Relaxed structures: P42/mnm MgF2(110) on F-43m CdS(110)

4 cells of MgF2(110) on 3 of CdS(110), with [001] along [001]; the film is strained by −3.2% and −4.1% in the plane and +1.3% along its normal. The learned potential PET-MAD placed the film on the substrate, for up to three pairs of terminations. DFT then relaxed up to 6 Å on each side of the interface, with the rest of the substrate held and the rest of the film rigid, and the same atoms of each slab alone.

The strained slab of P42/mnm MgF2(110) alone (96 F and 48 Mg atoms), relaxed in r2SCAN+rVV10:
144
Lattice="0 5.862 0 -12.4352 0 0 0 0 33.6" pbc="T T F"
F -9.329 2.249 7.203
F -3.117 2.249 7.201
F -9.329 5.18 7.203
F -3.116 5.18 7.201
F -11.537 0.783 8.159
F -5.321 0.783 8.16
F -11.537 3.715 8.159
F -5.321 3.715 8.16
Mg -9.584 0.784 8.352
Mg -3.367 0.784 8.351
Mg -9.584 3.715 8.352
Mg -3.367 3.715 8.351
F -7.684 0.784 8.745
F -1.466 0.784 8.739
Mg -6.467 2.249 8.662
Mg -0.248 2.249 8.661
F -7.684 3.714 8.745
F -1.466 3.714 8.739
Mg -6.467 5.18 8.662
Mg -0.249 5.18 8.661
F -9.776 2.249 9.781
F -3.556 2.249 9.781
F -9.776 5.18 9.781
F -3.556 5.18 9.781
F -6.316 2.248 10.569
F -0.1 2.248 10.568
F -6.316 5.179 10.569
F -0.1 5.179 10.568
F -8.306 0.783 11.728
F -2.089 0.783 11.728
F -8.306 3.714 11.728
F -2.089 3.714 11.728
Mg -9.561 2.248 11.773
Mg -3.344 2.249 11.772
Mg -9.561 5.18 11.773
Mg -3.344 5.18 11.772
F -10.773 0.783 11.921
Mg -6.427 0.783 11.882
F -4.554 0.783 11.921
Mg -0.209 0.783 11.882
F -10.773 3.714 11.921
Mg -6.427 3.714 11.882
F -4.555 3.714 11.921
Mg -0.209 3.714 11.882
F -6.455 2.248 13.159
F -0.238 2.248 13.159
F -6.455 5.179 13.159
F -0.238 5.179 13.159
F -9.562 2.248 13.825
F -3.345 2.248 13.825
F -9.562 5.179 13.825
F -3.345 5.179 13.825
F -11.439 0.781 15.134
Mg -9.562 0.783 15.135
F -7.686 0.786 15.136
F -5.222 0.781 15.134
Mg -3.345 0.783 15.135
F -1.469 0.786 15.136
Mg -6.454 2.249 15.135
Mg -0.236 2.249 15.135
F -11.439 3.712 15.134
Mg -9.562 3.714 15.135
F -7.686 3.717 15.136
F -5.222 3.712 15.134
Mg -3.345 3.714 15.135
F -1.469 3.717 15.136
Mg -6.454 5.18 15.135
Mg -0.236 5.18 15.135
F -9.564 2.248 16.446
F -3.346 2.248 16.446
F -9.564 5.179 16.446
F -3.346 5.179 16.446
F -6.454 2.248 17.111
F -0.236 2.248 17.111
F -6.454 5.179 17.111
F -0.236 5.179 17.111
F -10.795 0.786 18.423
F -8.331 0.781 18.42
Mg -6.454 0.783 18.422
F -4.577 0.786 18.423
F -2.113 0.781 18.42
Mg -0.236 0.783 18.422
Mg -9.563 2.249 18.422
Mg -3.345 2.249 18.422
F -10.795 3.717 18.423
F -8.331 3.712 18.42
Mg -6.454 3.714 18.422
F -4.577 3.717 18.423
F -2.113 3.712 18.42
Mg -0.236 3.714 18.422
Mg -9.563 5.18 18.422
Mg -3.345 5.18 18.422
F -6.455 2.248 19.732
F -0.238 2.248 19.732
F -6.455 5.179 19.732
F -0.238 5.179 19.732
F -9.562 2.248 20.397
F -3.345 2.248 20.397
F -9.562 5.179 20.397
F -3.345 5.179 20.397
F -11.435 0.783 21.734
Mg -9.561 0.783 21.665
F -7.689 0.783 21.731
F -5.217 0.783 21.734
Mg -3.344 0.783 21.665
F -1.471 0.783 21.731
F -11.435 3.714 21.734
Mg -9.561 3.714 21.665
F -7.689 3.714 21.731
F -5.217 3.714 21.734
Mg -3.344 3.714 21.665
F -1.471 3.714 21.731
Mg -6.454 2.249 21.779
Mg -0.236 2.249 21.779
Mg -6.454 5.18 21.779
Mg -0.236 5.18 21.779
F -9.559 2.248 22.987
F -3.341 2.248 22.987
F -9.559 5.179 22.987
F -3.341 5.179 22.987
F -6.46 2.25 23.769
F -0.243 2.25 23.769
F -6.46 5.181 23.769
F -0.243 5.181 23.769
Mg -9.562 2.248 24.884
Mg -3.345 2.248 24.884
Mg -9.562 5.179 24.884
Mg -3.345 5.179 24.884
F -10.754 0.782 25.126
F -4.537 0.782 25.126
F -10.754 3.713 25.126
F -4.537 3.713 25.126
F -8.373 0.783 25.152
Mg -6.453 0.786 25.21
F -2.155 0.783 25.152
Mg -0.236 0.786 25.21
F -8.373 3.714 25.152
Mg -6.453 3.717 25.21
F -2.155 3.714 25.152
Mg -0.236 3.717 25.21
F -6.441 2.252 26.394
F -0.223 2.252 26.394
F -6.441 5.183 26.394
F -0.223 5.183 26.394
